Relaxed point defects in NdZnAsO (P63mc)

Each is one defect in a periodic cell, named by the atoms that it adds and removes. Nearby atoms may have rearranged, and its site needn't be the most stable one. Unless it was free, the lattice is the bulk crystal's, which may come from another functional.

One O vacancy (As14Nd14O13Zn14, charge +2), loosely relaxed in r2SCAN:
55
Lattice="2.0225 10.5091 0 -8.0899 7.006 0 -2.0225 3.503 10.7034" pbc="T T T"
Zn -1.997 3.507 0.105
Zn -4.047 6.979 0.112
Zn -0.003 7.014 0.112
Zn -6.065 10.455 0.092
Zn -1.979 10.526 0.102
Zn -4.082 14.052 0.073
Zn -6.076 17.513 0.103
As -2.012 5.835 0.793
As -3.996 9.336 0.777
As -6.064 12.798 0.769
As -2.047 12.878 0.767
As 0.007 2.29 0.878
As -6.096 5.861 0.885
As 0.041 9.352 0.886
Nd -5.837 8.298 2.816
Nd -0.22 11.804 2.803
Nd -6.056 14.917 2.812
Nd -0.03 4.616 2.937
Nd -4.061 4.732 2.944
Nd -1.949 8.163 2.945
Nd -4.039 11.674 2.93
O -2.089 3.537 3.427
O 0.009 6.925 3.433
O -3.975 7.051 3.44
O -6.037 10.541 3.422
O -2.062 10.516 3.424
O -4.024 13.967 3.427
Zn -6.07 10.521 5.45
Zn -2.03 3.516 5.454
Zn -4.023 7.005 5.469
Zn -2.04 10.487 5.451
Zn -8.106 13.99 5.461
Zn -4.027 13.993 5.454
Zn -6.069 17.511 5.683
As -6.078 8.171 6.046
As -0.004 11.671 6.035
As -6.072 15.184 6.035
As -4.056 4.679 6.147
As -8.095 11.668 6.148
As -2.019 8.177 6.165
As -4.052 11.669 6.164
Nd -2.029 5.834 8.264
Nd -8.105 9.372 8.271
Nd -4.034 9.353 8.303
Nd -6.067 12.825 8.27
Nd -2.033 12.858 8.257
Nd -8.115 16.339 8.276
Nd -4.031 16.349 8.277
O -2.028 3.493 8.795
O -4.041 7.003 8.797
O -6.086 10.495 8.803
O -2 10.542 8.803
O -8.085 14 8.792
O -4.034 14.023 8.801
O -6.079 17.541 8.768

One As vacancy (As13Nd14O14Zn14, charge +3), relaxed in r2SCAN:
55
Lattice="2.0225 10.5091 0 -8.0899 7.006 0 -2.0225 3.503 10.7034" pbc="T T T"
Zn -2.069 10.49 0.05
Zn -4.019 6.974 0.052
Zn 0.01 7.069 0.053
Zn -4.046 13.998 0.109
As -6.025 5.847 0.827
As -1.954 5.867 0.822
As -4.062 9.278 0.827
As -0.04 9.388 0.835
As -2.007 12.789 0.83
As -6.111 12.866 0.827
Nd -4.018 4.634 2.963
Nd 0.006 4.774 3.043
Nd -2.018 8.178 3.003
Nd -4.087 11.677 2.963
Nd -6.048 15.221 2.967
Nd -5.976 8.117 3.055
Nd -0.085 11.628 3.059
O -1.938 3.456 3.381
O -6.154 10.454 3.375
O -4.051 14.017 3.419
O -6.065 17.615 3.381
O -4.012 6.97 3.467
O 0.014 7.047 3.467
O -2.071 10.509 3.463
Zn -1.999 3.486 5.423
Zn -6.085 10.47 5.419
Zn -4.073 14.012 5.43
Zn -6.071 17.544 5.432
Zn -4.033 6.978 5.49
Zn -2.054 10.535 5.489
Zn -8.07 14.043 5.49
As -4.05 4.636 6.103
As -2.028 8.195 6.136
As -8.084 11.68 6.123
As -4.093 11.681 6.117
As -6.068 15.218 6.138
As -6.065 8.161 6.154
As -0.01 11.686 6.153
Nd -2.029 5.839 8.069
Nd -8.066 9.338 8.237
Nd -4.021 9.362 8.223
Nd -6.083 12.815 8.219
Nd -2.062 12.873 8.22
Nd -4.079 16.327 8.232
Nd -8.113 16.383 8.242
O -2.018 3.582 8.828
O -3.988 6.971 8.819
O -6.047 10.496 8.759
O -2.024 10.556 8.76
O -8.16 13.982 8.822
O -4.08 14.002 8.759
O -6.069 17.521 8.801
Zn -4.393 7.216 10.694
Zn -7.747 14.213 10.699
Zn -8.09 20.614 10.699

One As vacancy (As13Nd14O14Zn14, charge -3), loosely relaxed in r2SCAN:
55
Lattice="2.0225 10.5091 0 -8.0899 7.006 0 -2.0225 3.503 10.7034" pbc="T T T"
Zn -6.187 10.257 0.035
Zn -1.874 3.318 0.081
Zn -4.069 6.911 0.139
Zn 0.015 7.056 0.138
Zn -1.97 10.436 0.141
Zn -4.076 14.017 0.138
As -1.984 5.761 0.719
As -6.084 12.714 0.717
As -6.175 5.876 0.759
As -4.009 9.285 0.758
As 0.14 9.42 0.766
As -2.044 12.813 0.753
Zn 0.012 2.089 0.873
Nd -0.015 4.481 2.751
Nd -4.075 4.649 2.836
Nd -1.999 8.134 2.83
Nd -6.082 15.135 2.844
Nd -6.102 8.148 2.906
Nd -4.03 11.626 2.863
Nd 0.063 11.649 2.908
O -2.092 3.492 3.42
O -4.003 6.947 3.396
O -0.003 6.937 3.376
O -2.063 10.443 3.409
O -6.021 10.48 3.417
O -4.064 13.96 3.403
O -6.072 17.397 3.496
Zn -2.043 3.487 5.434
Zn -4.045 6.98 5.417
Zn -6.064 10.489 5.433
Zn -2.03 10.465 5.423
Zn -8.101 13.955 5.389
Zn -4.048 13.981 5.427
Zn -6.067 17.469 5.488
As -4.076 4.657 6.124
As -2.022 8.144 6.126
As -6.074 8.156 6.147
As -8.093 11.64 6.107
As -0.02 11.649 6.141
As -4.042 11.655 6.147
As -6.083 15.127 6.143
Nd -2.034 5.816 8.319
Nd -4.059 9.323 8.295
Nd -6.055 12.823 8.294
Nd -8.105 16.318 8.296
Nd -4.078 16.346 8.309
Nd -8.179 9.388 8.367
Nd -1.965 12.886 8.354
O -2.034 3.543 8.653
O -4.106 7.008 8.727
O -8.037 13.998 8.705
O -6.074 10.49 8.789
O -2.016 10.51 8.795
O -4.032 14.005 8.791
O -6.096 17.515 8.794

One As vacancy (As13Nd14O14Zn14, charge +1), relaxed in r2SCAN:
55
Lattice="2.0225 10.5091 0 -8.0899 7.006 0 -2.0225 3.503 10.7034" pbc="T T T"
Zn -0.018 0.297 0.088
Zn -1.757 3.368 0.098
Zn -4.021 6.953 0.128
Zn 0.06 7.074 0.11
Zn -6.351 10.348 0.098
Zn -2.082 10.511 0.109
Zn -4.043 13.986 0.117
As -1.926 5.798 0.776
As -6.149 5.885 0.772
As -4.147 9.333 0.779
As 0.03 9.446 0.77
As -6.088 12.746 0.774
As -1.94 12.852 0.782
Nd -4.03 4.653 2.924
Nd -2.031 8.175 2.923
Nd -4.072 11.67 2.921
Nd -6.062 15.21 2.919
Nd 0.007 4.737 2.962
Nd -6.012 8.136 2.977
Nd -0.058 11.651 2.966
O -1.966 3.477 3.393
O -4.033 6.99 3.441
O 0.003 7.039 3.425
O -6.118 10.465 3.396
O -2.049 10.508 3.423
O -4.057 14.014 3.399
O -6.073 17.579 3.395
Zn -2.003 3.485 5.431
Zn -6.06 10.486 5.437
Zn -4.074 14.005 5.431
Zn -6.068 17.533 5.441
Zn -4.047 6.991 5.479
Zn -2.043 10.533 5.459
Zn -8.08 14.038 5.46
As -4.059 4.643 6.094
As -2.03 8.203 6.113
As -8.073 11.677 6.107
As -4.066 11.682 6.138
As -6.068 15.202 6.141
As -6.07 8.171 6.159
As -0.008 11.676 6.15
Nd -2.027 5.842 8.084
Nd -4.035 9.34 8.29
Nd -8.106 9.352 8.292
Nd -6.098 12.837 8.286
Nd -2.036 12.872 8.281
Nd -8.105 16.336 8.29
Nd -4.042 16.352 8.287
O -2.02 3.591 8.793
O -3.976 6.974 8.803
O -6.059 10.495 8.806
O -2.008 10.54 8.789
O -8.16 13.966 8.795
O -4.072 14.016 8.79
O -6.068 17.515 8.812

One As vacancy (As13Nd14O14Zn14, charge -1), loosely relaxed in r2SCAN:
55
Lattice="2.0225 10.5091 0 -8.0899 7.006 0 -2.0225 3.503 10.7034" pbc="T T T"
Zn 0.066 7.107 0.147
Zn -7.757 7.571 0.087
Zn -6.53 9.946 0.106
Zn -1.986 10.514 0.142
Zn -4.097 13.904 0.145
Zn -4.026 6.978 0.152
Zn -1.574 3.315 0.25
As 0.199 9.532 0.738
As -6.149 12.62 0.732
As -6.077 5.773 0.786
As -1.962 5.866 0.777
As -4.056 9.353 0.766
As -1.961 12.887 0.775
Nd -2.031 8.196 2.85
Nd -4.056 4.663 2.872
Nd -0.036 4.719 2.878
Nd -6.018 8.139 2.85
Nd -4.079 11.675 2.867
Nd -0.045 11.7 2.885
Nd -6.067 15.219 2.892
O -2.025 3.511 3.421
O -4.036 7.017 3.419
O -0.003 7.046 3.397
O -6.136 10.453 3.367
O -2.03 10.534 3.401
O -4.086 13.999 3.408
O -6.066 17.587 3.398
Zn -2.03 3.507 5.445
Zn -4.059 7.007 5.45
Zn -6.086 10.472 5.403
Zn -2.046 10.538 5.435
Zn -8.104 14.033 5.433
Zn -4.097 13.986 5.44
Zn -6.069 17.543 5.439
As -4.096 4.662 6.108
As -2.046 8.209 6.113
As -8.084 11.685 6.109
As -4.088 11.662 6.138
As -0.02 11.682 6.146
As -6.09 15.205 6.142
As -6.076 8.172 6.172
Nd -2.056 5.85 8.128
Nd -8.13 9.349 8.334
Nd -6.119 12.85 8.338
Nd -2.019 12.885 8.317
Nd -8.132 16.307 8.331
Nd -4.054 9.332 8.361
Nd -4.038 16.374 8.36
O -2.017 3.573 8.785
O -4.005 7.002 8.821
O -6.09 10.51 8.814
O -2.02 10.55 8.807
O -8.175 13.962 8.803
O -4.056 14.025 8.802
O -6.105 17.501 8.82

One As vacancy (As13Nd14O14Zn14, charge +2, atomic moments summing to 0.4 μB), relaxed in r2SCAN:
55
Lattice="2.0225 10.5091 0 -8.0899 7.006 0 -2.0225 3.503 10.7034" pbc="T T T"
Zn -2.144 3.591 0.054
Zn -4.034 6.972 0.076
Zn 0.027 7.063 0.073
Zn -2.065 10.5 0.069
Zn -5.984 10.55 0.068
Zn -4.046 13.985 0.093
Zn -6.07 17.423 0.065
As -6.073 5.844 0.797
As -1.956 5.855 0.803
As -4.078 9.304 0.807
As -0.01 9.399 0.803
As -6.095 12.823 0.804
As -1.994 12.814 0.807
Nd -6.057 15.205 2.95
Nd -4.027 4.65 2.954
Nd 0.007 4.743 2.987
Nd -6.005 8.133 2.994
Nd -2.023 8.176 2.979
Nd -0.059 11.643 2.995
Nd -4.069 11.674 2.952
O -1.959 3.471 3.388
O -6.125 10.467 3.389
O -2.049 10.51 3.448
O -4.05 14.016 3.412
O -6.068 17.582 3.39
O -4.031 6.987 3.453
O 0.006 7.032 3.45
Zn -2.003 3.486 5.426
Zn -6.076 10.485 5.429
Zn -4.066 14.012 5.432
Zn -6.068 17.535 5.434
Zn -4.045 6.989 5.483
Zn -2.04 10.528 5.479
Zn -8.081 14.03 5.481
As -4.048 4.646 6.108
As -2.031 8.191 6.132
As -8.085 11.677 6.123
As -4.075 11.682 6.126
As -0.006 11.681 6.147
As -6.07 15.204 6.137
As -6.07 8.17 6.151
Nd -2.026 5.841 8.125
Nd -4.033 9.355 8.244
Nd -6.085 12.829 8.244
Nd -2.045 12.87 8.247
Nd -4.061 16.338 8.246
Nd -8.086 9.343 8.257
Nd -8.108 16.359 8.26
O -2.017 3.577 8.813
O -3.992 6.98 8.81
O -6.055 10.5 8.772
O -2.018 10.544 8.77
O -8.148 13.978 8.811
O -4.07 14.009 8.769
O -6.069 17.514 8.79

One As vacancy (As13Nd14O14Zn14, charge -2, atomic moments summing to 0.5 μB), loosely relaxed in r2SCAN:
55
Lattice="2.0225 10.5091 0 -8.0899 7.006 0 -2.0225 3.503 10.7034" pbc="T T T"
Zn -1.779 3.563 0.085
Zn -4.003 7.09 0.135
Zn 0.113 7.072 0.145
Zn -7.86 7.184 0.097
Zn -2.017 10.491 0.137
Zn -4.053 13.911 0.139
Zn 0.276 2.497 0.707
As 0.137 9.464 0.739
As -1.892 12.872 0.749
As -5.981 5.76 0.772
As -1.976 5.929 0.771
As -4.124 9.426 0.762
As -6.088 12.679 0.764
Nd -2.016 8.22 2.844
Nd -4.006 4.686 2.883
Nd 0.026 4.716 2.895
Nd -6.035 8.183 2.865
Nd -4.031 11.671 2.858
Nd 0.063 11.713 2.867
Nd -6.029 15.177 2.853
O -1.998 3.523 3.405
O -4.001 7.017 3.407
O 0.017 7.074 3.4
O -6.039 10.522 3.43
O -1.968 10.559 3.398
O -4.014 14.007 3.403
O -6.03 17.52 3.408
Zn -1.996 3.499 5.432
Zn -4.024 7.025 5.43
Zn -6.051 10.515 5.437
Zn -2.011 10.542 5.425
Zn -4.036 14.013 5.43
Zn -8.08 14.053 5.429
Zn -6.043 17.517 5.43
As -4.035 4.681 6.117
As -6.057 8.185 6.14
As -2.024 8.217 6.112
As -8.074 11.7 6.109
As -4.04 11.695 6.146
As 0.017 11.678 6.124
As -6.047 15.194 6.13
Nd -1.998 5.879 8.262
Nd -8.077 9.332 8.295
Nd -4.044 9.387 8.307
Nd -2.003 12.878 8.295
Nd -8.106 16.277 8.347
Nd -4.03 16.369 8.302
Nd -6.144 12.906 8.361
O -1.975 3.496 8.747
O -4.057 7.072 8.736
O -8.128 14.006 8.651
O -6.077 10.536 8.794
O -2.002 10.55 8.801
O -4.028 14.035 8.798
O -6.064 17.492 8.804

One As vacancy (As13Nd14O14Zn14, charge -4, atomic moments summing to 0.5 μB), loosely relaxed in r2SCAN:
55
Lattice="2.0225 10.5091 0 -8.0899 7.006 0 -2.0225 3.503 10.7034" pbc="T T T"
Zn -1.861 3.334 0.09
Zn -4.077 6.949 0.141
Zn -0.014 7.023 0.143
Zn -6.209 10.337 0.083
Zn -1.962 10.436 0.142
Zn -4.047 14.032 0.135
As -2.03 5.774 0.721
As -6.056 12.778 0.724
Zn 0.017 2.1 0.844
As -6.147 5.863 0.757
As -4.017 9.318 0.752
As 0.124 9.37 0.755
As -2.035 12.807 0.756
Nd -0.004 4.47 2.694
Nd -4.068 4.656 2.84
Nd -1.988 8.134 2.809
Nd -6.128 8.159 2.848
Nd 0.094 11.657 2.837
Nd -6.086 15.129 2.835
Nd -4.019 11.625 2.865
O -2.092 3.502 3.422
O -4 6.953 3.4
O -0.005 6.969 3.388
O -2.072 10.438 3.409
O -6.01 10.491 3.423
O -4.063 13.962 3.408
O -6.061 17.388 3.494
Zn -2.037 3.487 5.432
Zn -4.047 6.981 5.413
Zn -6.071 10.493 5.433
Zn -2.022 10.451 5.42
Zn -8.113 13.946 5.396
Zn -4.046 13.979 5.43
Zn -6.068 17.464 5.483
As -4.075 4.656 6.132
As -6.076 8.156 6.141
As -8.094 11.637 6.13
As -4.039 11.649 6.15
As -0.019 11.645 6.133
As -6.088 15.12 6.148
As -2.028 8.135 6.154
Nd -4.067 9.309 8.299
Nd -6.067 12.828 8.307
Nd -8.113 16.314 8.302
Nd -4.074 16.338 8.308
Nd -2.036 5.785 8.401
Nd -8.172 9.373 8.365
Nd -1.972 12.866 8.357
O -2.036 3.49 8.627
O -4.119 7.006 8.733
O -8.036 14.003 8.736
O -6.076 10.497 8.789
O -2.023 10.486 8.795
O -4.03 14.005 8.79
O -6.085 17.5 8.788

One Nd vacancy (As14Nd13O14Zn14, charge -3), relaxed in r2SCAN:
55
Lattice="2.0225 10.5091 0 -8.0899 7.006 0 -2.0225 3.503 10.7034" pbc="T T T"
Zn -8.067 6.996 0.049
Zn -4.078 6.992 0.038
Zn -1.992 3.492 0.121
Zn -0.006 6.999 0.122
Zn -6.075 10.529 0.121
Zn -2.021 10.51 0.095
Zn -4.034 14.035 0.054
As -6.065 5.836 0.789
As -2.024 5.823 0.829
As -0.002 9.333 0.819
As -4.048 9.352 0.816
As -1.994 12.835 0.826
As -6.068 12.854 0.839
As 0.025 2.33 0.852
Nd -4.039 4.669 2.911
Nd -6.06 8.16 2.948
Nd -2.015 8.17 2.908
Nd -4.052 11.666 2.921
Nd -6.049 15.195 2.912
Nd 0.009 4.67 2.965
Nd 0.009 11.675 2.959
O -2.019 3.497 3.446
O -4.037 7.002 3.392
O -0.002 7.024 3.395
O -6.072 10.498 3.448
O -2.035 10.502 3.395
O -4.045 14.009 3.4
O -6.066 17.523 3.44
Zn -4.08 7.017 5.424
Zn -1.996 10.508 5.425
Zn -8.095 13.986 5.423
Zn -4.05 14.004 5.428
Zn -1.987 3.481 5.501
Zn -6.104 10.48 5.502
Zn -6.068 17.548 5.501
As -4.053 4.67 6.062
As -2.036 8.17 6.079
As -4.051 11.672 6.071
As -0.017 11.672 6.149
As -6.077 15.179 6.066
As -6.07 8.165 6.16
As -8.093 11.691 6.157
Nd -2.043 5.842 8.248
Nd -2.037 12.844 8.25
Nd -4.041 9.362 8.257
Nd -6.072 12.861 8.257
Nd -8.084 16.341 8.255
Nd -4.038 16.341 8.259
O -4.034 7.022 8.805
O -2.012 10.502 8.807
O -8.108 14.021 8.807
O -4.045 14.014 8.771
O -2.455 3.749 8.869
O -5.671 10.751 8.85
O -6.058 17.037 8.866

One Zn vacancy (As14Nd14O14Zn13, charge -2), loosely relaxed in r2SCAN:
55
Lattice="2.0225 10.5091 0 -8.0899 7.006 0 -2.0225 3.503 10.7034" pbc="T T T"
Zn -1.978 3.484 0.143
Zn -4.085 6.974 0.135
Zn -0.006 7.061 0.142
Zn -6.12 10.511 0.141
Zn -1.989 10.457 0.133
Zn -4.012 14.059 0.138
As 0.005 2.269 0.785
As -2.016 5.839 0.78
As -6.122 5.865 0.783
As -4.053 9.343 0.783
As 0.072 9.379 0.784
As -2.01 12.819 0.787
As -6.046 12.854 0.785
Nd -6.083 8.155 2.847
Nd -6.066 15.209 2.849
Nd 0.003 4.636 2.864
Nd -4.065 4.691 2.869
Nd -1.986 8.186 2.856
Nd -4.034 11.674 2.914
Nd 0.041 11.667 2.855
O -2.031 3.505 3.415
O -4.044 7.02 3.409
O 0.005 7.004 3.408
O -6.055 10.506 3.414
O -2.02 10.515 3.413
O -4.055 14.006 3.418
O -6.061 17.515 3.455
Zn -2.03 3.503 5.438
Zn -4.051 7.016 5.43
Zn -6.066 10.51 5.437
Zn -2.007 10.494 5.436
Zn -8.096 14 5.427
Zn -4.046 14.01 5.441
Zn -6.066 17.511 5.473
As -4.062 4.684 6.131
As -2.027 8.169 6.147
As -8.09 11.678 6.132
As -4.038 11.675 6.141
As -0.007 11.677 6.139
As -6.078 15.173 6.149
As -6.074 8.184 6.153
Nd -4.052 9.344 8.297
Nd -6.071 12.85 8.301
Nd -8.102 16.345 8.302
Nd -4.057 16.358 8.302
Nd -2.033 5.777 8.367
Nd -8.163 9.385 8.366
Nd -1.968 12.884 8.366
O -2.029 3.511 8.644
O -4.06 7.01 8.808
O -6.064 10.525 8.801
O -2.017 10.506 8.806
O -8.081 14.013 8.806
O -4.047 14.025 8.798
O -6.077 17.513 8.804

One Zn vacancy (As14Nd14O14Zn13, charge -1, atomic moments summing to 0.6 μB), relaxed in r2SCAN:
55
Lattice="2.0225 10.5091 0 -8.0899 7.006 0 -2.0225 3.503 10.7034" pbc="T T T"
Zn -1.954 3.488 0.132
Zn -4.07 6.951 0.13
Zn 0.044 7.055 0.104
Zn -6.085 10.466 0.113
Zn -1.967 10.485 0.121
Zn -4.007 14.055 0.136
As -0.001 2.239 0.787
As -6.146 5.874 0.784
As -1.981 5.86 0.774
As -4.024 9.325 0.789
As 0.084 9.392 0.779
As -6.052 12.82 0.783
As -2.001 12.837 0.793
Nd -4.073 4.685 2.888
Nd -0.008 4.666 2.904
Nd -6.088 8.158 2.896
Nd -2.021 8.185 2.92
Nd -4.045 11.676 2.934
Nd 0.014 11.68 2.912
Nd -6.065 15.206 2.896
O -2.027 3.514 3.409
O -4.049 7.015 3.411
O 0 7.018 3.407
O -6.071 10.505 3.41
O -2.027 10.51 3.42
O -4.056 14.006 3.423
O -6.071 17.515 3.461
Zn -2.033 3.511 5.435
Zn -4.058 7.013 5.436
Zn -6.072 10.508 5.436
Zn -2.013 10.498 5.447
Zn -8.097 14.005 5.43
Zn -4.049 14.011 5.448
Zn -6.069 17.511 5.478
As -4.065 4.686 6.122
As -2.032 8.168 6.14
As -8.091 11.682 6.124
As -4.046 11.675 6.133
As -0.009 11.682 6.132
As -6.08 15.173 6.148
As -6.077 8.184 6.153
Nd -2.038 5.778 8.325
Nd -4.052 9.345 8.279
Nd -6.063 12.844 8.287
Nd -1.974 12.889 8.314
Nd -8.1 16.337 8.283
Nd -4.059 16.364 8.295
Nd -8.168 9.384 8.358
O -2.038 3.515 8.636
O -4.056 7.014 8.806
O -6.064 10.519 8.802
O -2.011 10.514 8.784
O -8.08 13.997 8.793
O -4.044 14.029 8.797
O -6.084 17.51 8.809

One interstitial O atom (As14Nd14O15Zn14, charge -2), loosely relaxed in r2SCAN:
57
Lattice="2.0225 10.5091 0 -8.0899 7.006 0 -2.0225 3.503 10.7034" pbc="T T T"
Zn -0.027 0.054 0.042
Zn -4.033 7.034 0.043
Zn -4.083 14.012 0.03
Zn -2.042 3.525 0.078
Zn -0.025 7.034 0.077
Zn -6.08 10.529 0.085
Zn -2.037 10.535 0.076
As -6.077 5.858 0.575
As -2.033 5.855 0.749
As -4.052 9.342 0.734
As 0.013 9.377 0.73
As -6.086 12.866 0.748
As -2.058 12.877 0.722
As -0.012 2.364 0.753
Nd -0.017 4.695 2.917
Nd -4.245 4.81 2.94
Nd -6.089 7.978 2.93
Nd -1.911 8.216 2.878
Nd -4.106 11.576 2.875
Nd -0.093 11.799 2.878
Nd -5.882 15.304 2.931
O -2.039 3.573 3.43
O 0.026 7.009 3.423
O -3.839 7.167 3.405
O -6.128 10.507 3.428
O -2.039 10.532 3.413
O -4.057 13.77 3.405
O -6.309 17.666 3.401
O -4.06 16.369 3.708
Zn -2.055 3.536 5.426
Zn -4.053 7.034 5.395
Zn -6.09 10.513 5.425
Zn -2.041 10.53 5.433
Zn -8.086 14.042 5.422
Zn -4.061 14.024 5.397
Zn -6.096 17.535 5.393
As -4.065 4.7 6.148
As -6.089 8.195 6.143
As -2.025 8.206 6.149
As -8.112 11.71 6.131
As -4.068 11.682 6.141
As -0.039 11.711 6.141
As -6.09 15.202 6.151
Nd -8.11 9.366 8.217
Nd -4.067 16.371 8.243
Nd -2.055 5.867 8.255
Nd -4.069 9.369 8.253
Nd -6.089 12.874 8.257
Nd -2.05 12.876 8.258
Nd -8.119 16.361 8.253
O -2.048 3.546 8.725
O -6.068 10.544 8.724
O -4.064 14.038 8.749
O -6.094 17.52 8.71
O -4.06 7.034 8.753
O -2.039 10.534 8.754
O -8.112 14.029 8.762

One interstitial As atom (As15Nd14O14Zn14, charge +1), loosely relaxed in r2SCAN:
57
Lattice="2.0225 10.5091 0 -8.0899 7.006 0 -2.0225 3.503 10.7034" pbc="T T T"
Zn -2.195 3.555 0.02
Zn -1.939 10.568 0.013
Zn -4.061 13.9 0.015
Zn -3.85 6.969 0.091
Zn -0.034 7.022 0.07
As -6.115 8.182 0.126
Zn 1.81 10.364 0.073
Zn -6.09 10.787 0.078
As -0.154 2.465 0.772
As -6.038 5.708 0.778
As -3.953 9.464 0.798
As -2.085 12.825 0.817
As -1.974 5.796 0.851
As -0.091 9.299 0.878
As -6.112 12.976 0.886
Nd -4.044 4.691 2.989
Nd -0.017 4.705 3.007
Nd -6.102 8.203 3.026
Nd -2.054 8.187 3.002
Nd -4.078 11.724 2.984
Nd -0.053 11.691 2.966
Nd -6.102 15.205 2.998
O -4.065 14.06 3.446
O -6.103 17.55 3.434
O -2.036 3.517 3.461
O -4.089 7.033 3.453
O -0.036 7.023 3.476
O -6.107 10.533 3.464
O -2.073 10.53 3.46
Zn -2.052 3.525 5.484
Zn -4.097 7.033 5.484
Zn -0.035 7.016 5.493
Zn -6.11 10.525 5.492
Zn -2.068 10.528 5.48
Zn -4.072 14.038 5.472
Zn -6.119 17.531 5.47
As -4.075 4.703 6.143
As -2.061 8.184 6.143
As -4.106 11.705 6.138
As -0.043 11.71 6.134
As -6.11 15.197 6.144
As -6.134 8.199 6.172
As -8.131 11.697 6.2
Nd -4.049 9.337 8.227
Nd -2.105 12.844 8.214
Nd -8.138 16.424 8.22
Nd -4.097 16.364 8.229
Nd -2.042 5.847 8.334
Nd -8.116 9.403 8.329
Nd -6.141 12.858 8.319
O -4.107 7.016 8.743
O -4.077 14.038 8.743
O -6.107 17.534 8.743
O -2.168 3.46 8.793
O -5.986 10.494 8.789
O -2.065 10.535 8.782
O -8.126 14.164 8.791

One interstitial As atom (As15Nd14O14Zn14, charge +3), loosely relaxed in r2SCAN:
57
Lattice="2.0225 10.5091 0 -8.0899 7.006 0 -2.0225 3.503 10.7034" pbc="T T T"
Zn 0.047 6.947 0.013
Zn -6.035 10.575 0.025
Zn -4.119 13.984 0.015
Zn -2.04 3.838 0.067
Zn -7.792 6.813 0.078
Zn -4.035 6.995 0.075
Zn -2.342 10.389 0.073
As -0.022 2.262 0.833
As 0.02 9.392 0.836
As -6.061 12.84 0.838
As -1.985 12.849 0.808
As -5.912 5.701 0.884
As -1.972 6.005 0.904
As -4.206 9.269 0.902
Nd -0.001 4.72 3.018
Nd -4.073 11.642 3.022
Nd -5.997 15.164 3.025
Nd -4.003 4.683 3.06
Nd -6.055 8.13 3.063
Nd -2.042 8.186 3.063
Nd 0.011 11.67 3.154
O -2.002 3.5 3.469
O -4.034 6.992 3.52
O 0.02 7.061 3.453
O -6.112 10.487 3.457
O -2.028 10.526 3.466
O -3.989 13.98 3.47
O -6.065 17.493 3.472
Zn -2 3.499 5.498
Zn -4.032 6.995 5.534
Zn -6.085 10.496 5.479
Zn -2.031 10.507 5.5
Zn -8.078 14.025 5.476
Zn -4.027 13.993 5.487
Zn -6.06 17.485 5.502
As -8.098 11.691 6.148
As -4.057 11.674 6.15
As -4.035 4.655 6.193
As -6.065 8.16 6.161
As -2.018 8.174 6.171
As -0.002 11.675 6.176
As -6.05 15.163 6.16
Nd -2.036 5.82 8.249
Nd -8.031 9.307 8.235
Nd -4.039 9.399 8.224
Nd -6.118 12.813 8.226
Nd -8.089 16.336 8.227
Nd -4.031 16.333 8.249
Nd -2.015 12.868 8.252
O -1.913 3.436 8.806
O -4.036 7.111 8.823
O -6.051 10.508 8.796
O -1.997 10.539 8.77
O -8.118 14.007 8.778
O -4.138 13.96 8.827
O -6.054 17.482 8.763
As -2 15.162 10.568

One interstitial As atom (As15Nd14O14Zn14, charge -1), loosely relaxed in r2SCAN:
57
Lattice="2.0225 10.5091 0 -8.0899 7.006 0 -2.0225 3.503 10.7034" pbc="T T T"
Zn -4.141 14.015 0.001
Zn -2.049 3.546 0.074
Zn -4.023 7.029 0.061
Zn -0.05 6.991 0.079
Zn -6.088 10.467 0.069
Zn 1.986 10.535 0.135
Zn -2.01 10.552 0.066
As -6.064 5.842 0.587
As -0.019 9.332 0.735
As -4.009 9.365 0.734
As -6.104 12.786 0.726
As -2.099 12.909 0.702
As -0.036 2.368 0.76
As -2.049 5.846 0.804
Nd -0.246 11.875 2.715
Nd -5.903 8.241 2.758
Nd -6.025 14.978 2.756
Nd -0.08 4.617 2.947
Nd -1.907 8.214 2.934
Nd -4.09 11.635 2.914
Nd -4.279 4.852 2.968
O -2.194 3.605 3.422
O 0.006 6.925 3.426
O -3.906 7.145 3.418
O -6.093 10.535 3.43
O -2.079 10.55 3.407
O -4.049 13.866 3.41
O -4.536 16.631 3.549
As -6.175 17.556 3.802
Zn -2.089 3.533 5.436
Zn -4.075 7.061 5.435
Zn -6.107 10.504 5.449
Zn -2.037 10.535 5.439
Zn -8.101 14.015 5.442
Zn -4.082 14.018 5.437
As -4.104 4.721 6.131
As -2.031 8.206 6.127
As -8.135 11.679 6.121
As -4.077 11.678 6.14
Zn -6.092 17.527 6.091
As -0.108 11.752 6.223
As -6.028 8.235 6.273
As -6.1 15.106 6.257
Nd -2.066 5.851 8.257
Nd -8.125 9.406 8.264
Nd -4.083 9.366 8.292
Nd -6.075 12.878 8.28
Nd -2.043 12.854 8.297
Nd -8.159 16.318 8.263
Nd -4.05 16.355 8.267
O -6.125 17.509 8.717
O -2.074 3.565 8.798
O -4.044 7.024 8.779
O -2.045 10.512 8.78
O -6.066 10.561 8.767
O -8.137 13.981 8.777
O -4.048 14.035 8.775
